Relaxed surfaces of Eu2Ca2In2N (I41/amd)

Miller indices refer to the conventional cell with roughly a = 5.0 Å, c = 29.5 Å. A slab's termination, or an adsorbate's site, needn't be the most stable one. Unless it was free, the lattice is the bulk crystal's, which may come from another functional.

A (001) slab (8 Ca, 8 Eu, 8 In and 4 N atoms), relaxed in r2SCAN with the first 10 atoms held:
28
Lattice="4.9605 0 0 0 9.9316 0 0 0 27.7124" pbc="T T F"
In 0 1.27 12.485
In 0 6.236 12.485
Eu 2.48 3.755 12.661
Eu 2.48 8.721 12.661
Ca 2.48 1.274 15.04
Ca 2.48 6.239 15.04
Ca 0 3.757 15.099
N 2.48 3.758 15.081
Ca 0 8.723 15.099
N 2.48 8.724 15.081
Ca 0 1.22 7.647
Ca 0 6.186 7.647
Ca 2.48 3.706 7.74
Ca 2.48 8.672 7.74
N 2.48 1.224 7.891
N 2.48 6.189 7.891
Eu 2.48 1.225 10.156
Eu 2.48 6.19 10.156
In 0 3.718 10.325
In 0 8.684 10.325
Eu 2.48 3.757 17.479
Eu 2.48 8.723 17.479
In 0 1.274 17.657
In 0 6.24 17.657
In 2.48 1.274 19.692
In 2.48 6.24 19.693
Eu 0 3.757 20.2
Eu 0 8.722 20.2

A (001) slab (8 Ca, 8 Eu, 8 In and 4 N atoms), relaxed in r2SCAN:
28
Lattice="4.9605 0 0 0 9.9316 0 0 0 27.9586" pbc="T T F"
Eu 2.48 3.774 7.855
Eu 2.48 8.739 7.855
In 0 1.273 8.006
In 0 6.239 8.006
Ca 2.48 1.277 10.323
N 2.48 3.754 10.289
Ca 2.48 6.243 10.323
N 2.48 8.72 10.289
Ca 0 3.754 10.367
Ca 0 8.719 10.367
Eu 2.48 3.761 12.723
Eu 2.48 8.727 12.723
In 0 1.28 12.92
In 0 6.245 12.92
In 2.48 1.267 15.039
In 2.48 6.232 15.039
Eu 0 3.75 15.236
Eu 0 8.716 15.236
Ca 0 1.269 17.636
Ca 2.48 3.758 17.591
Ca 0 6.234 17.636
Ca 2.48 8.724 17.591
N 0 3.758 17.67
N 0 8.724 17.67
In 2.48 1.273 19.953
In 2.48 6.239 19.953
Eu 0 3.738 20.104
Eu 0 8.704 20.104

A (101) slab (16 Ca, 16 Eu, 16 In and 8 N atoms, net moment 0.7 μB), relaxed in r2SCAN:
56
Lattice="4.9605 0 0 2.4802 14.8444 0 0 0 34.634" pbc="T T F"
Eu 4.96 7.314 7.698
N 4.96 5.061 8.335
Eu 4.96 2.646 8.353
Ca 2.48 5.033 8.435
In 2.48 0.506 9.224
Ca 2.48 12.822 9.347
In 4.96 10.116 9.817
In 2.48 8.099 9.902
Ca 4.96 5.361 10.686
In 2.48 2.959 11.09
Eu 4.96 0.661 11.5
N 2.48 13.074 11.71
Ca 4.96 13.067 11.789
Eu 2.48 10.69 12.118
Eu 4.96 8.227 12.583
Ca 2.48 5.882 13.094
N 4.96 5.897 13.087
Eu 4.96 3.493 13.507
In 2.48 1.196 13.854
Ca 2.48 13.475 14.249
In 4.96 10.932 14.63
In 2.48 8.852 15.004
Ca 4.96 6.297 15.505
In 2.48 3.735 15.951
Eu 4.96 1.418 16.304
Ca 4.96 13.849 16.688
N 2.48 13.871 16.685
Eu 2.48 11.505 17.119
Eu 4.96 9.105 17.515
N 4.96 6.738 17.949
Ca 2.48 6.76 17.946
Eu 4.96 4.347 18.33
In 2.48 2.03 18.683
Ca 2.48 14.312 19.129
In 4.96 11.757 19.63
In 2.48 9.677 20.004
Ca 4.96 7.134 20.385
In 2.48 4.569 20.78
Eu 4.96 2.272 21.127
N 2.48 14.712 21.547
Ca 4.96 14.727 21.54
Eu 2.48 12.382 22.051
Eu 4.96 9.919 22.516
Ca 2.48 7.542 22.845
N 4.96 7.535 22.924
Eu 4.96 5.103 23.134
In 2.48 2.806 23.544
Ca 4.96 0.403 23.948
In 4.96 12.51 24.732
In 2.48 10.493 24.817
Ca 4.96 7.787 25.287
In 2.48 5.259 25.41
Ca 2.48 0.732 26.199
N 4.96 0.703 26.299
Eu 4.96 3.118 26.281
Eu 2.48 13.295 26.936

A (103) slab (16 Ca, 16 Eu, 16 In and 8 N atoms, net moment 0.6 μB), relaxed in r2SCAN:
56
Lattice="4.9605 0 0 2.4802 16.4344 0 0 0 34.2166" pbc="T T F"
Ca 2.48 12.004 8.021
Eu 2.48 8.431 8.647
In 4.96 13.814 9.314
Eu 2.48 15.964 9.795
N 2.48 10.509 9.856
Ca 4.96 10.494 10.026
In 2.48 5.383 10.096
In 4.96 7.117 10.722
N 4.96 1.44 11.133
Ca 2.48 1.556 11.117
Eu 2.48 12.546 11.274
Eu 4.96 3.729 11.697
Ca 2.48 9.205 12.08
In 4.96 14.653 12.217
Eu 2.48 5.93 13.232
Ca 4.96 0.462 13.282
In 4.96 11.535 13.39
In 2.48 2.753 14.337
N 2.48 8.074 14.286
Ca 4.96 8.07 14.271
Eu 2.48 13.639 14.453
In 4.96 4.594 15.23
Eu 2.48 10.233 15.412
Ca 4.96 15.802 15.532
N 2.48 15.773 15.562
Ca 2.48 6.968 16.499
In 4.96 12.303 16.537
Eu 4.96 1.477 16.617
Eu 2.48 3.672 17.6
In 4.96 9.281 17.68
Ca 2.48 14.616 17.717
N 2.48 5.81 18.655
Ca 4.96 5.782 18.684
Eu 2.48 11.351 18.805
In 2.48 0.556 18.986
Eu 2.48 7.945 19.763
In 4.96 2.397 19.88
N 2.48 13.51 19.93
Ca 4.96 13.513 19.945
In 4.96 10.049 20.827
Ca 2.48 4.688 20.934
Eu 2.48 15.654 20.985
In 4.96 6.931 21.999
Ca 2.48 12.379 22.137
Eu 2.48 1.42 22.519
Eu 2.48 9.038 22.943
Ca 4.96 3.593 23.1
N 2.48 3.709 23.084
In 4.96 14.467 23.494
In 2.48 16.201 24.12
Ca 4.96 11.09 24.19
Eu 2.48 5.62 24.421
N 2.48 11.075 24.361
In 4.96 7.77 24.903
Eu 2.48 13.153 25.57
Ca 2.48 9.58 26.195

A (105) slab (16 Ca, 16 Eu, 16 In and 8 N atoms, net moment 2.6 μB), relaxed in r2SCAN:
56
Lattice="4.9605 0 0 2.4802 19.1805 0 0 0 30.8888" pbc="T T F"
Eu 2.48 16.215 8.005
Eu 4.96 6.724 8.459
Ca 4.96 3.094 8.672
In 4.96 10.041 9.165
Ca 4.96 14.24 9.369
N 2.48 14.344 9.359
In 4.96 17.628 9.804
N 4.96 4.976 10.107
In 2.48 8.517 10.168
In 2.48 1.52 10.262
Ca 2.48 5.005 10.273
Eu 2.48 12.113 10.256
Ca 2.48 15.525 11.422
Eu 2.48 18.982 11.599
Eu 4.96 3.321 11.988
Ca 4.96 6.785 11.96
Eu 4.96 10.267 12.34
In 4.96 13.606 12.743
N 2.48 17.21 13.288
Ca 4.96 17.212 13.275
In 2.48 1.571 13.491
In 2.48 4.791 13.819
Ca 2.48 8.412 13.835
N 4.96 8.399 13.837
In 2.48 12.042 13.972
Eu 2.48 15.393 14.808
Ca 2.48 18.853 15.096
Eu 4.96 6.561 15.427
Eu 4.96 3.065 15.462
Ca 4.96 9.953 15.793
Eu 4.96 13.413 16.081
In 4.96 16.764 16.917
Ca 2.48 1.214 17.054
N 4.96 1.227 17.052
In 2.48 4.835 17.07
In 2.48 8.055 17.397
Ca 2.48 11.594 17.614
N 4.96 11.596 17.601
In 2.48 15.201 18.146
Eu 2.48 18.539 18.549
Ca 4.96 2.84 18.929
Eu 4.96 6.305 18.901
Eu 4.96 9.824 19.29
Ca 4.96 13.281 19.467
Ca 2.48 4.621 20.616
In 2.48 8.106 20.627
Eu 4.96 16.693 20.633
In 2.48 1.109 20.72
N 4.96 4.65 20.782
In 2.48 11.178 21.084
N 4.96 14.462 21.53
Ca 2.48 14.567 21.519
In 2.48 18.765 21.724
Ca 4.96 6.531 22.217
Eu 4.96 2.902 22.43
Eu 4.96 12.591 22.883
